Relaxed structures from a DFT study of these cases:
- an O vacancy with added Cl near the interface of amorphous SiO2 on amorphous InGaZnO4 (model 2)
- an O vacancy near the interface of amorphous SiO2 on amorphous InGaZnO4 (model 2)

They can include metastable forms and reference structures, such as a clean host or a free molecule. Learned potentials proposed many of the starting structures, and made any amorphous part.

A periodic cell (ClGa20In20O149Si35Zn20, charge +1), relaxed in r2SCAN:
245
Lattice="11 0 0 0 11 0 0 0 26.7144" pbc="T T T"
In 8.401 5.83 0.108
In 10.994 9.043 0.074
Zn 9.022 1.179 0.238
O 6.988 1.49 0.167
O 3.527 9.068 0.168
Zn 10.723 3.542 0.61
O 7.238 3.992 0.555
O 6.686 6.936 0.745
O 6.788 9.516 0.914
Zn 5.898 0.213 0.991
O 9.737 10.557 0.986
Ga 2.54 10.533 1.106
Zn 2.669 7.579 1.254
O 9.72 7.812 1.293
Zn 2.349 2.553 1.728
O 3.947 6.237 1.692
O 4.224 0.072 1.79
O 9.551 2.43 1.803
O 1.437 9.19 1.819
O 1.022 4.088 2.013
O 9.079 5.34 2.105
O 1.614 0.854 2.163
In 8.479 9.238 2.258
Zn 10.561 0.727 2.442
Zn 10.698 6.57 2.358
In 7.889 3.449 2.581
In 5.709 6.659 2.59
O 1.475 6.841 2.949
O 3.499 3.314 3.006
In 2.816 5.242 3.175
O 6.6 2.001 3.344
O 7.458 7.643 3.449
Ga 4.56 10.256 3.442
O 8.934 10.819 3.532
O 6.746 5.07 3.64
Ga 1.625 8.596 3.635
O 3.535 8.746 3.695
O 6.359 10.188 3.748
In 0.04 3.597 3.769
Ga 8.483 5.996 3.838
Zn 4.818 2.382 4.006
Zn 1.916 0.833 4.25
O 0.153 1.636 4.258
Ga 7.359 0.667 4.408
O 9.142 4.084 4.408
O 4.426 6.242 4.421
O 10.049 6.76 4.439
O 3.859 0.615 4.476
O 0.915 10.013 4.618
Zn 10.082 0.088 5.137
O 1.524 4.637 5.072
Zn 6.876 8.683 5.094
Ga 5.729 5.134 5.317
Ga 3.711 7.703 5.445
O 1.792 7.773 5.543
O 8.625 1.343 5.632
O 4.58 3.623 5.604
O 5.023 8.999 5.954
Ga 2.762 3.598 6.088
In 0.252 6.322 6.095
O 6.653 6.733 6.118
O 8.299 9.565 6.084
O 6.168 0.954 6.211
O 2.356 1.783 6.249
In 9.025 3.243 6.394
O 7.043 4.229 6.399
In 4.299 0.054 6.481
Ga 1.084 9.468 6.453
O 10.965 10.949 6.929
O 3.972 6.668 7.039
O 9.555 5.312 7.145
Zn 6.126 2.684 7.214
O 2.685 9.872 7.25
Zn 7.851 0.384 7.256
Ga 7.733 5.795 7.31
Ga 0.879 1.47 7.368
O 10.872 3.002 7.403
O 10.869 8.297 7.434
Zn 5.567 7.742 7.467
Ga 9.06 8.831 7.542
O 2.791 4.075 7.859
O 8.023 2.266 8.103
O 1.083 6.092 8.178
Ga 2.971 5.892 8.333
O 8.208 7.415 8.372
O 4.425 0.593 8.56
Zn 0 4.498 8.625
Zn 3.34 2.467 8.82
O 8.387 10.127 8.754
O 1.667 1.405 9.037
O 5.405 3.043 8.971
O 5.422 8.719 9.038
O 7.17 5.253 9.056
In 3.545 9.693 9.141
Ga 0.663 7.783 9.207
O 2.577 7.752 9.594
Ga 8.596 2.686 9.768
O 4.094 5.673 9.833
Ga 8.721 6.144 9.793
Ga 5.631 4.629 9.871
O 0.507 9.531 10.009
Zn 9.876 10.567 9.955
O 9.95 1.497 10.131
O 9.486 4.361 10.134
O 10.354 7.008 10.246
In 7.104 8.929 10.189
In 5.276 1.303 10.381
Ga 0.689 1.992 10.446
O 3.69 2.604 10.809
O 1.072 3.804 10.775
O 3.504 10.584 11.037
O 7.354 2.112 11.066
Ga 3.644 7.078 11.116
O 7.89 7.103 11.158
O 6.123 10.572 11.274
O 8.777 9.71 11.475
Ga 2.778 3.933 11.587
O 5.89 4.726 11.721
In 1.579 10.077 11.709
Zn 10.642 4.668 11.842
O 5.277 7.812 11.801
O 0.875 1.041 11.982
O 2.934 5.701 12.237
In 9.677 7.899 12.211
In 7.696 0.368 12.348
O 2.731 8.306 12.36
Zn 6.816 3.325 12.601
In 4.496 9.627 12.645
In 6.639 6.415 12.699
O 10.787 6.24 12.878
Zn 1.466 7.043 13.199
O 0.286 9.03 13.277
O 6.172 1.762 13.44
O 2.697 3.381 13.355
O 10.418 3.188 13.484
O 8.117 4.524 13.531
In 1.24 1.865 13.805
O 8.153 7.481 13.787
O 2.254 10.701 13.812
O 8.735 0.485 14.026
In 3.476 5.055 14.243
O 5.509 10.425 14.214
Si 9.203 3.712 14.379
O 5.285 6.215 14.383
Si 1.051 9.861 14.48
Si 5.579 0.953 14.724
O 0.045 0.001 15.065
O 2.199 6.478 15.102
O 4.137 1.533 15.209
Si 8.157 7.941 15.33
Si 9.437 10.784 15.258
O 9.111 9.217 15.462
O 8.495 2.891 15.554
O 4.038 8.234 15.63
O 1.672 2.507 15.663
Si 5.303 7.231 15.685
O 1.455 8.899 15.699
O 6.611 8.142 15.765
Cl 10.598 4.808 15.901
O 6.538 1.17 16.029
Si 3.181 2.428 16.134
O 3.933 3.981 16.149
Si 2.534 7.766 16.055
O 8.686 6.848 16.395
O 9.041 0.53 16.628
Si 7.957 1.712 16.558
O 5.127 6.224 16.94
Si 4.709 4.744 17.419
Si 9.429 5.837 17.354
O 2.504 7.558 17.645
O 3.149 1.989 17.671
O 6.014 3.934 17.838
O 7.911 2.275 18.065
O 8.449 4.844 18.095
O 0.731 0.859 18.439
O 10.476 6.485 18.352
Si 7.418 3.699 18.608
O 3.698 4.822 18.645
Si 2.016 1.832 18.81
Si 2.636 7.977 19.209
O 1.414 3.26 19.281
O 9.877 9.825 19.344
O 3.037 9.519 19.456
Si 10.86 0.118 19.61
Si 10.921 6.686 19.92
O 3.754 7.084 19.935
O 1.237 7.598 19.909
O 2.902 1.144 19.979
Si 3.863 5.493 20.125
O 7.337 3.74 20.204
O 9.936 1.214 20.392
Si 2.585 10.66 20.534
O 0.166 5.215 20.558
O 0.988 10.558 20.64
Si 1.309 4.058 20.692
O 5.323 5.269 20.699
O 9.794 7.546 20.691
Si 9.332 9.098 20.736
O 2.704 4.824 21.02
O 7.736 9.142 21.05
Si 6.486 4.427 21.412
O 1.05 2.936 21.822
Si 9.397 0.71 21.851
O 9.86 10.114 21.931
O 7.776 0.634 21.961
O 3.219 10.531 21.981
O 5.785 3.272 22.281
O 7.371 5.438 22.267
Si 7.254 10.104 22.298
O 5.666 9.942 22.374
O 10.041 1.665 22.972
Si 4.393 10.648 23.061
Si 0.495 2.348 23.218
O 9.646 5.054 23.42
O 8.741 7.45 23.379
O 4.845 1.137 23.466
Si 8.258 5.902 23.541
Si 5.267 2.67 23.667
O 7.864 9.813 23.778
O 1.387 1.264 24.045
O 3.918 3.411 24.225
O 0.518 3.555 24.271
O 0.949 6.073 24.298
Si 8.86 8.693 24.413
O 3.846 9.928 24.385
Si 10.793 4.959 24.528
O 6.441 2.878 24.775
O 3.238 7.358 24.836
O 10.319 9.15 24.847
O 7.559 5.643 24.943
Si 2.059 6.411 25.424
O 5.588 8.378 25.448
Si 3.999 8.684 25.391
Si 1.203 1.292 25.673
Si 3.445 3.56 25.762
O 8.157 8.203 25.819
O 2.726 4.989 25.965
O 10.239 4.962 26.072
O 10.779 1.86 26.198
O 2.374 2.383 26.288
O 1.529 10.829 26.269
Si 6.363 2.952 26.397
O 1.302 7.187 26.62
Si 6.726 8.286 26.56
O 4.753 3.214 26.703

A periodic cell (ClGa20In20O149Si35Zn20, charge -1), relaxed in r2SCAN:
245
Lattice="11 0 0 0 11 0 0 0 26.7144" pbc="T T T"
O 7.001 1.523 0.135
In 8.389 5.914 0.133
In 0.011 9.043 0.072
Zn 9.009 1.157 0.206
O 3.501 9.069 0.171
O 7.206 4.043 0.529
Zn 10.676 3.556 0.6
O 6.668 7.04 0.752
O 6.8 9.636 0.953
O 9.748 10.544 0.968
Ga 2.555 10.55 1.099
O 9.71 7.77 1.241
Zn 2.664 7.581 1.265
Zn 6.057 0.425 1.386
Zn 2.32 2.556 1.712
O 3.935 6.222 1.662
O 4.234 0.062 1.798
O 9.509 2.412 1.756
O 1.425 9.205 1.805
O 0.989 4.073 1.997
O 1.603 0.857 2.139
O 9.053 5.325 2.082
In 8.487 9.195 2.25
Zn 10.539 0.725 2.419
Zn 10.679 6.535 2.351
In 7.849 3.424 2.534
In 5.685 6.652 2.579
O 3.555 3.324 2.892
O 1.463 6.833 2.908
O 6.545 1.841 3.143
In 2.805 5.222 3.152
O 7.451 7.608 3.441
Ga 4.514 10.206 3.433
O 8.899 10.79 3.505
O 6.704 5.024 3.6
Ga 1.595 8.579 3.621
O 3.505 8.696 3.662
O 6.318 10.142 3.734
In 0.02 3.593 3.78
Ga 8.457 5.955 3.825
Zn 4.779 2.326 3.949
Zn 1.877 0.809 4.242
O 0.11 1.611 4.208
Ga 7.315 0.616 4.396
O 9.08 4.048 4.354
O 4.401 6.217 4.404
O 10.038 6.729 4.386
O 3.825 0.583 4.454
O 0.88 9.997 4.601
O 1.541 4.612 5.02
Zn 10.049 0.07 5.115
Zn 6.855 8.642 5.092
Ga 5.696 5.1 5.289
Ga 3.686 7.671 5.436
O 4.564 3.565 5.538
O 1.774 7.763 5.512
O 8.586 1.329 5.579
O 4.989 8.974 5.933
O 6.142 0.936 6.145
Ga 2.749 3.554 6.055
In 0.243 6.309 6.053
O 6.626 6.719 6.087
O 8.276 9.555 6.064
O 2.317 1.743 6.205
In 8.978 3.222 6.352
O 7.001 4.211 6.378
Ga 1.059 9.454 6.444
In 4.267 0.033 6.463
O 10.929 10.932 6.912
O 3.95 6.636 7.03
O 9.517 5.291 7.062
Zn 7.82 0.372 7.235
Zn 6.086 2.656 7.19
O 2.654 9.853 7.242
O 10.857 2.985 7.29
Ga 7.705 5.785 7.279
Ga 0.854 1.45 7.353
O 10.861 8.281 7.431
Zn 5.539 7.717 7.459
Ga 9.059 8.837 7.525
O 2.79 4.037 7.817
O 7.997 2.245 8.069
O 1.065 6.067 8.14
Ga 2.943 5.846 8.317
O 8.237 7.395 8.344
O 4.407 0.573 8.527
Zn 10.923 4.491 8.488
O 8.382 10.126 8.738
Zn 3.327 2.449 8.821
O 5.384 3.02 8.945
O 1.631 1.421 9.024
O 7.102 5.288 9.026
O 5.42 8.709 9.021
In 3.534 9.666 9.133
Ga 0.66 7.755 9.201
O 2.562 7.732 9.599
Ga 8.57 2.673 9.742
Ga 5.584 4.612 9.837
O 4.022 5.623 9.842
Ga 8.676 6.137 9.759
Zn 9.884 10.579 9.932
O 9.471 4.362 10.003
O 9.946 1.51 10.093
O 0.466 9.472 10.051
In 7.102 8.937 10.182
O 10.406 6.866 10.264
In 5.251 1.247 10.368
Ga 0.67 2.038 10.446
O 3.686 2.589 10.806
O 1.111 3.836 10.767
O 3.529 10.589 11.027
O 7.344 2.083 11.05
Ga 3.623 7.073 11.123
O 7.918 7.112 11.145
O 6.146 10.54 11.319
Zn 10.809 5.077 11.471
O 8.814 9.729 11.471
Ga 2.816 3.948 11.588
O 5.829 4.734 11.696
In 1.593 10.097 11.709
O 5.272 7.776 11.794
O 0.868 1.056 11.961
In 9.693 7.946 12.223
O 2.912 5.718 12.264
In 7.746 0.367 12.357
O 2.751 8.339 12.38
Zn 6.661 3.273 12.526
In 4.547 9.621 12.64
In 6.651 6.403 12.674
O 10.805 6.297 12.899
Zn 1.483 7.1 13.264
O 0.331 9.047 13.345
O 2.778 3.369 13.362
O 8.084 4.387 13.416
O 6.242 1.721 13.511
O 10.461 3.062 13.655
In 1.289 1.886 13.786
O 8.154 7.522 13.762
O 2.259 10.782 13.814
O 8.739 0.437 14.094
Si 9.086 3.485 14.239
In 3.514 5.064 14.249
O 5.531 10.378 14.278
O 5.37 6.171 14.427
Si 1.107 9.902 14.515
Si 5.632 0.903 14.781
O 2.271 6.519 15.12
O 0.068 10.972 15.155
O 4.2 1.5 15.269
Si 8.297 7.833 15.337
Si 9.464 10.746 15.323
O 8.458 2.932 15.593
O 9.151 9.175 15.551
O 1.721 2.439 15.676
O 4.192 8.189 15.718
O 1.633 8.972 15.716
Si 5.424 7.143 15.756
O 6.792 7.947 15.935
O 6.58 1.136 16.102
O 9.031 6.64 16.145
Si 2.651 7.789 16.072
Si 3.218 2.397 16.157
O 3.94 3.955 16.183
Si 7.991 1.719 16.605
O 9.077 0.538 16.679
Cl 10.901 4.476 16.654
O 5.194 6.138 17.001
Si 9.521 5.768 17.395
Si 4.699 4.686 17.468
O 3.174 1.991 17.71
O 2.558 7.567 17.662
O 5.943 3.816 17.952
O 7.986 2.338 18.094
O 8.286 4.982 18.056
O 0.746 0.882 18.475
O 10.236 6.673 18.504
Si 7.416 3.744 18.622
O 3.664 4.847 18.674
Si 2.035 1.854 18.838
Si 2.647 7.997 19.217
O 1.442 3.28 19.317
O 9.884 9.856 19.407
O 3.032 9.545 19.462
Si 10.866 0.154 19.644
O 1.24 7.621 19.892
O 2.91 1.165 20.018
Si 10.893 6.758 19.981
O 3.757 7.117 19.975
Si 3.861 5.522 20.142
O 7.388 3.79 20.229
O 9.942 1.266 20.405
O 0.168 5.258 20.548
Si 2.588 10.676 20.55
Si 1.311 4.104 20.706
O 5.332 5.289 20.69
O 0.991 10.587 20.676
Si 9.364 9.157 20.822
O 9.89 7.635 20.895
O 2.704 4.867 21.055
O 7.762 9.188 21.101
Si 6.498 4.459 21.414
O 1.031 2.99 21.837
Si 9.374 0.793 21.863
O 7.752 0.696 21.951
O 9.863 10.215 21.988
O 3.233 10.518 21.986
O 5.784 3.293 22.258
O 7.348 5.476 22.299
Si 7.259 10.163 22.33
O 5.677 9.958 22.411
O 9.991 1.77 22.978
Si 4.392 10.666 23.077
Si 0.465 2.409 23.229
O 4.839 1.165 23.444
O 9.644 5.158 23.427
O 8.655 7.53 23.401
Si 5.267 2.697 23.648
Si 8.234 5.967 23.565
O 7.886 9.922 23.809
O 1.351 1.3 24.023
O 3.914 3.436 24.196
O 0.494 3.611 24.279
O 0.967 6.112 24.282
Si 8.842 8.761 24.441
O 3.819 9.966 24.395
Si 10.788 5.026 24.538
O 6.448 2.911 24.742
O 3.271 7.383 24.824
O 10.329 9.152 24.841
O 7.551 5.697 24.968
Si 2.084 6.438 25.407
Si 3.999 8.723 25.402
O 5.595 8.476 25.46
Si 1.195 1.308 25.66
Si 3.445 3.574 25.739
O 8.137 8.31 25.847
O 2.74 5.011 25.934
O 10.23 5.016 26.074
O 10.767 1.87 26.173
O 2.364 2.408 26.25
O 1.543 10.851 26.247
Si 6.369 2.973 26.37
O 1.319 7.208 26.597
Si 6.71 8.415 26.6
O 4.754 3.218 26.662

A periodic cell (ClGa20In20O149Si35Zn20, charge +1), relaxed in HSE06:
245
Lattice="11 0 0 0 11 0 0 0 26.7144" pbc="T T T"
In 8.358 5.739 0.045
O 6.957 1.452 0.144
In 0.013 9.066 0.063
O 3.553 9.091 0.135
Zn 9.014 1.177 0.191
O 7.218 3.948 0.54
Zn 10.717 3.542 0.601
O 6.714 6.9 0.721
Zn 5.882 0.131 0.917
O 6.825 9.472 0.902
O 9.754 10.579 0.959
Ga 2.555 10.562 1.09
Zn 2.702 7.611 1.232
O 9.793 7.879 1.329
O 9.515 2.425 1.74
Zn 2.339 2.599 1.723
O 3.987 6.282 1.704
O 4.239 0.063 1.784
O 1.476 9.213 1.803
O 0.992 4.112 2.018
O 9.068 5.361 2.043
O 1.638 0.884 2.144
In 8.525 9.255 2.239
Zn 10.745 6.56 2.303
Zn 10.569 0.772 2.4
In 7.911 3.46 2.568
In 5.751 6.68 2.578
O 1.514 6.867 2.939
O 3.484 3.357 3.012
In 2.861 5.292 3.176
O 6.618 2.05 3.364
O 7.479 7.668 3.43
Ga 4.569 10.289 3.451
O 8.943 10.834 3.506
O 6.773 5.103 3.629
Ga 1.651 8.626 3.616
O 3.55 8.781 3.708
In 0.09 3.637 3.809
Ga 8.513 6.022 3.776
O 6.364 10.216 3.758
Zn 4.821 2.415 3.998
Zn 1.925 0.854 4.233
O 0.157 1.665 4.21
Ga 7.382 0.685 4.365
O 9.163 4.09 4.351
O 4.451 6.282 4.419
O 10.087 6.744 4.384
O 3.874 0.643 4.486
O 0.936 10.035 4.606
Zn 10.099 0.126 5.112
O 1.553 4.683 5.066
Zn 6.892 8.709 5.089
Ga 5.755 5.173 5.301
Ga 3.729 7.739 5.442
O 1.807 7.816 5.536
O 8.617 1.358 5.606
O 4.602 3.674 5.582
In 0.282 6.377 6.047
O 5.032 9.035 5.96
Ga 2.792 3.636 6.074
O 6.651 6.77 6.119
O 8.319 9.591 6.078
O 6.161 0.992 6.244
O 2.352 1.836 6.21
In 8.993 3.265 6.333
O 7.058 4.268 6.393
Ga 1.115 9.515 6.446
In 4.32 0.081 6.493
O 10.995 10.994 6.9
O 9.555 5.366 7.043
O 3.961 6.724 7.048
Zn 7.849 0.418 7.237
Zn 6.138 2.726 7.226
Ga 0.883 1.532 7.331
O 10.857 3.046 7.278
Ga 7.747 5.84 7.286
O 2.705 9.918 7.266
O 10.901 8.355 7.448
Zn 5.558 7.775 7.476
Ga 9.096 8.883 7.531
O 2.839 4.108 7.838
O 8.04 2.305 8.087
O 1.087 6.124 8.136
Ga 2.971 5.912 8.327
O 8.266 7.454 8.349
Zn 10.902 4.567 8.457
O 4.417 0.64 8.584
O 8.413 10.165 8.745
Zn 3.342 2.513 8.846
O 1.637 1.517 9.007
O 5.447 3.081 8.996
O 7.101 5.382 9.028
O 5.448 8.789 9.033
Ga 0.662 7.81 9.21
In 3.558 9.728 9.153
O 2.564 7.787 9.603
Ga 8.595 2.712 9.762
O 4.072 5.703 9.846
Ga 8.657 6.214 9.779
Ga 5.618 4.676 9.884
O 9.455 4.424 9.993
Zn 9.892 10.623 9.965
O 9.962 1.551 10.113
O 0.466 9.512 10.083
O 10.392 6.916 10.246
In 7.123 9.029 10.168
In 5.302 1.357 10.38
Ga 0.681 2.079 10.442
O 3.74 2.677 10.826
O 1.103 3.881 10.758
O 3.473 10.598 11.037
O 7.381 2.128 11.087
Ga 3.587 7.103 11.132
O 7.889 7.199 11.163
O 6.128 10.624 11.277
Zn 10.808 5.154 11.415
O 8.769 9.776 11.473
Ga 2.773 3.955 11.623
O 5.98 4.761 11.718
O 5.23 7.825 11.784
In 1.554 10.135 11.76
O 0.947 1.118 11.94
O 2.92 5.732 12.258
In 9.617 7.99 12.289
In 7.701 0.407 12.398
O 2.704 8.369 12.383
In 4.506 9.643 12.586
Zn 6.854 3.344 12.651
In 6.585 6.482 12.689
O 10.776 6.349 12.857
Zn 1.444 7.141 13.269
O 0.229 9.086 13.306
O 2.654 3.426 13.38
O 6.223 1.734 13.479
O 10.305 2.797 13.697
O 8.133 4.37 13.704
In 1.209 1.893 13.834
O 8.113 7.437 13.825
O 2.065 10.823 13.894
O 8.445 0.017 14.186
O 5.353 10.429 14.214
In 3.429 5.077 14.28
O 5.24 6.237 14.387
Si 9.167 3.487 14.524
Si 0.921 9.913 14.553
Si 5.525 0.938 14.726
O 4.105 1.609 15.141
O 2.164 6.509 15.106
O 10.852 10.921 15.217
Si 8.119 7.778 15.407
Si 9.285 10.547 15.431
O 4.009 8.255 15.638
O 1.666 2.542 15.694
O 8.458 2.704 15.727
Si 5.259 7.241 15.697
O 1.432 8.917 15.7
O 9.172 8.947 15.687
O 6.587 8.117 15.795
Cl 10.589 4.703 15.906
O 6.399 1.091 16.088
Si 3.173 2.446 16.137
Si 2.509 7.795 16.057
O 3.917 3.999 16.176
O 8.49 6.555 16.4
Si 7.82 1.542 16.676
O 8.817 0.289 16.777
O 5.051 6.249 16.951
Si 4.731 4.749 17.423
Si 9.404 5.683 17.357
O 2.47 7.553 17.635
O 3.173 1.949 17.657
O 6.098 4.005 17.742
O 7.727 2.11 18.18
O 8.598 4.601 18.174
O 10.404 6.475 18.302
O 0.748 0.841 18.441
Si 7.397 3.611 18.62
O 3.789 4.761 18.703
Si 2.039 1.809 18.796
Si 2.599 7.965 19.194
O 1.444 3.24 19.26
O 9.902 9.813 19.335
O 3.008 9.501 19.442
Si 10.873 0.107 19.609
Si 10.88 6.665 19.863
O 3.715 7.073 19.913
O 1.193 7.578 19.866
O 2.92 1.121 19.967
O 7.223 3.734 20.195
Si 3.853 5.496 20.154
O 9.939 1.198 20.381
O 0.141 5.191 20.486
Si 2.589 10.645 20.523
Si 1.293 4.05 20.657
O 9.771 7.527 20.654
Si 9.336 9.085 20.71
O 0.995 10.565 20.652
O 5.28 5.342 20.82
O 2.667 4.834 21.012
O 7.743 9.14 21.025
Si 6.456 4.447 21.427
Si 9.41 0.692 21.838
O 1.029 2.939 21.794
O 9.861 10.095 21.912
O 7.794 0.622 21.961
O 3.237 10.499 21.959
O 7.417 5.431 22.225
O 5.78 3.287 22.299
Si 7.276 10.092 22.283
O 5.69 9.942 22.355
O 10.055 1.646 22.958
Si 4.411 10.636 23.032
Si 0.498 2.348 23.195
O 4.833 1.133 23.433
O 9.671 5.054 23.401
O 8.771 7.438 23.363
Si 8.282 5.895 23.504
Si 5.254 2.658 23.66
O 7.878 9.787 23.763
O 1.398 1.275 24.027
O 3.91 3.4 24.218
O 0.527 3.555 24.246
O 0.966 6.07 24.296
Si 8.883 8.677 24.399
O 3.887 9.915 24.36
Si 10.809 4.958 24.511
O 6.422 2.847 24.773
O 3.258 7.359 24.819
O 10.33 9.146 24.846
O 7.553 5.619 24.884
Si 2.079 6.418 25.412
O 5.611 8.359 25.447
Si 4.026 8.679 25.37
Si 1.207 1.31 25.652
Si 3.443 3.564 25.748
O 8.185 8.164 25.8
O 2.752 5.003 25.955
O 10.237 4.959 26.046
O 10.784 1.869 26.168
O 2.362 2.409 26.277
O 1.547 10.854 26.254
Si 6.338 2.91 26.39
Si 6.76 8.249 26.542
O 1.332 7.2 26.606
O 4.739 3.199 26.695

A periodic cell (ClGa20In20O149Si35Zn20, charge +1), relaxed in HSE06:
245
Lattice="11 0 0 0 11 0 0 0 26.7144" pbc="T T T"
O 6.953 1.442 0.147
In 8.345 5.727 0.054
In 0.006 9.059 0.082
O 3.548 9.089 0.141
Zn 9.011 1.174 0.206
O 7.219 3.935 0.546
Zn 10.711 3.541 0.613
O 6.704 6.891 0.731
Zn 5.879 0.126 0.932
O 6.82 9.465 0.913
O 9.749 10.576 0.974
Ga 2.549 10.559 1.101
Zn 2.697 7.606 1.24
O 9.786 7.88 1.353
Zn 2.336 2.594 1.734
O 3.978 6.277 1.715
O 4.234 0.058 1.795
O 9.511 2.423 1.755
O 1.473 9.207 1.812
O 0.989 4.106 2.028
O 9.059 5.354 2.06
O 1.633 0.88 2.157
Zn 10.728 6.555 2.327
In 8.514 9.255 2.258
Zn 10.563 0.768 2.417
In 7.905 3.451 2.587
In 5.743 6.669 2.591
O 1.502 6.859 2.947
O 3.481 3.354 3.021
In 2.851 5.288 3.189
O 6.61 2.045 3.382
O 7.47 7.659 3.442
Ga 4.562 10.281 3.461
O 8.932 10.835 3.524
O 6.766 5.092 3.641
Ga 1.642 8.614 3.628
O 3.541 8.774 3.72
In 0.083 3.634 3.817
Ga 8.502 6.012 3.797
O 6.357 10.213 3.765
Zn 4.812 2.411 4.012
Zn 1.918 0.847 4.25
O 0.154 1.662 4.225
Ga 7.369 0.684 4.397
O 9.16 4.083 4.378
O 4.445 6.271 4.428
O 10.073 6.729 4.417
O 3.867 0.635 4.5
O 0.928 10.026 4.613
Zn 10.093 0.118 5.123
O 1.538 4.676 5.085
Zn 6.885 8.701 5.094
Ga 5.75 5.159 5.315
Ga 3.717 7.727 5.451
O 1.795 7.799 5.545
O 8.624 1.358 5.627
O 4.591 3.666 5.601
O 5.032 9.017 5.964
Ga 2.78 3.636 6.094
In 0.263 6.361 6.088
O 6.648 6.743 6.133
O 8.311 9.576 6.086
O 6.17 0.972 6.241
O 2.339 1.837 6.227
In 9.014 3.26 6.37
O 7.06 4.247 6.4
In 4.325 0.057 6.496
Ga 1.103 9.501 6.451
O 10.991 10.984 6.909
O 9.558 5.342 7.114
O 3.952 6.71 7.053
Zn 6.146 2.707 7.231
Zn 7.863 0.402 7.25
Ga 7.741 5.814 7.31
O 2.702 9.898 7.26
Ga 0.879 1.517 7.353
O 10.852 3.033 7.371
O 10.883 8.332 7.436
Zn 5.557 7.757 7.478
Ga 9.073 8.847 7.539
O 2.815 4.107 7.861
O 8.039 2.29 8.105
O 1.075 6.115 8.177
Ga 2.964 5.918 8.344
O 8.22 7.433 8.361
O 4.42 0.616 8.578
Zn 10.938 4.544 8.579
O 8.404 10.14 8.75
Zn 3.341 2.499 8.836
O 1.655 1.468 9.021
O 5.426 3.066 8.991
O 5.431 8.758 9.041
O 7.157 5.298 9.054
Ga 0.653 7.807 9.214
In 3.55 9.71 9.151
O 2.566 7.768 9.605
Ga 8.601 2.699 9.774
O 4.093 5.699 9.842
Ga 8.698 6.181 9.803
Ga 5.63 4.658 9.882
O 0.507 9.548 10.025
Zn 9.88 10.588 9.968
O 9.956 1.519 10.134
O 9.473 4.389 10.126
O 10.327 7.047 10.244
In 7.116 8.981 10.167
In 5.292 1.336 10.376
Ga 0.691 2.008 10.452
O 3.716 2.636 10.82
O 1.069 3.803 10.828
O 3.476 10.575 11.043
O 7.371 2.116 11.08
Ga 3.604 7.086 11.13
O 7.859 7.153 11.154
O 6.115 10.6 11.263
O 8.762 9.733 11.473
Ga 2.771 3.931 11.615
O 5.939 4.745 11.724
In 1.56 10.08 11.733
O 5.231 7.821 11.807
Zn 10.627 4.668 11.86
O 0.892 1.051 11.975
In 9.647 7.915 12.216
O 2.931 5.7 12.253
In 7.681 0.375 12.361
O 2.704 8.321 12.377
Zn 6.838 3.335 12.629
In 4.489 9.634 12.618
In 6.592 6.461 12.684
O 10.762 6.263 12.859
Zn 1.439 7.056 13.219
O 0.252 9.039 13.282
O 6.177 1.751 13.442
O 2.709 3.387 13.379
O 10.437 3.141 13.514
O 8.14 4.447 13.616
In 1.264 1.861 13.804
O 8.122 7.451 13.789
O 2.167 10.74 13.846
O 8.607 0.29 14.098
O 5.441 10.429 14.204
In 3.462 5.061 14.261
Si 9.232 3.635 14.434
O 5.266 6.213 14.388
Si 0.988 9.867 14.501
Si 5.557 0.949 14.715
O 2.185 6.479 15.099
O 10.959 10.954 15.122
O 4.124 1.553 15.189
Si 8.135 7.855 15.349
Si 9.37 10.662 15.325
O 9.143 9.077 15.541
O 8.575 2.76 15.595
O 4.024 8.229 15.632
O 1.667 2.498 15.667
Si 5.282 7.224 15.692
O 1.441 8.89 15.689
O 6.599 8.121 15.775
Cl 10.606 4.761 15.921
O 6.495 1.163 16.03
Si 2.521 7.766 16.047
Si 3.174 2.425 16.136
O 3.916 3.979 16.162
O 8.595 6.699 16.38
Si 7.926 1.627 16.584
O 8.935 0.385 16.693
O 5.093 6.222 16.943
Si 4.718 4.733 17.417
Si 9.416 5.772 17.359
O 2.487 7.544 17.631
O 3.153 1.965 17.665
O 6.053 3.95 17.775
O 7.861 2.206 18.083
O 8.512 4.742 18.137
O 10.44 6.49 18.33
O 0.742 0.846 18.447
Si 7.41 3.65 18.6
O 3.748 4.781 18.674
Si 2.03 1.812 18.81
Si 2.626 7.963 19.19
O 1.437 3.242 19.281
O 9.895 9.815 19.344
O 3.029 9.501 19.433
Si 10.873 0.105 19.615
Si 10.91 6.676 19.893
O 3.744 7.073 19.911
O 1.228 7.581 19.882
O 2.918 1.119 19.971
Si 3.866 5.491 20.136
O 7.271 3.709 20.185
O 9.948 1.198 20.393
O 0.163 5.202 20.515
Si 2.597 10.636 20.52
O 1.002 10.548 20.642
Si 1.31 4.054 20.678
O 9.8 7.537 20.68
Si 9.346 9.088 20.729
O 5.311 5.302 20.753
O 2.693 4.832 21.015
O 7.754 9.135 21.043
Si 6.478 4.426 21.408
O 1.046 2.946 21.817
Si 9.416 0.695 21.851
O 9.873 10.101 21.925
O 7.8 0.619 21.972
O 3.244 10.485 21.956
O 7.417 5.421 22.218
O 5.789 3.282 22.291
Si 7.282 10.089 22.298
O 5.697 9.938 22.365
O 10.058 1.656 22.965
Si 4.413 10.632 23.034
Si 0.502 2.352 23.211
O 4.829 1.134 23.422
O 9.665 5.049 23.41
O 8.758 7.431 23.371
Si 8.273 5.885 23.508
Si 5.257 2.657 23.656
O 7.884 9.785 23.778
O 1.396 1.274 24.04
O 3.914 3.399 24.217
O 0.525 3.557 24.264
O 0.958 6.071 24.305
Si 8.879 8.664 24.414
O 3.888 9.916 24.365
Si 10.802 4.959 24.524
O 6.422 2.837 24.772
O 3.251 7.362 24.822
O 7.542 5.607 24.886
O 10.327 9.127 24.862
Si 2.075 6.418 25.417
Si 4.022 8.679 25.377
O 5.606 8.356 25.457
Si 1.205 1.309 25.665
Si 3.444 3.563 25.748
O 8.178 8.15 25.812
O 2.754 5.002 25.952
O 10.227 4.96 26.057
O 10.781 1.868 26.181
O 2.362 2.409 26.283
O 1.543 10.853 26.266
Si 6.337 2.901 26.39
O 1.329 7.195 26.614
Si 6.753 8.242 26.555
O 4.74 3.196 26.694
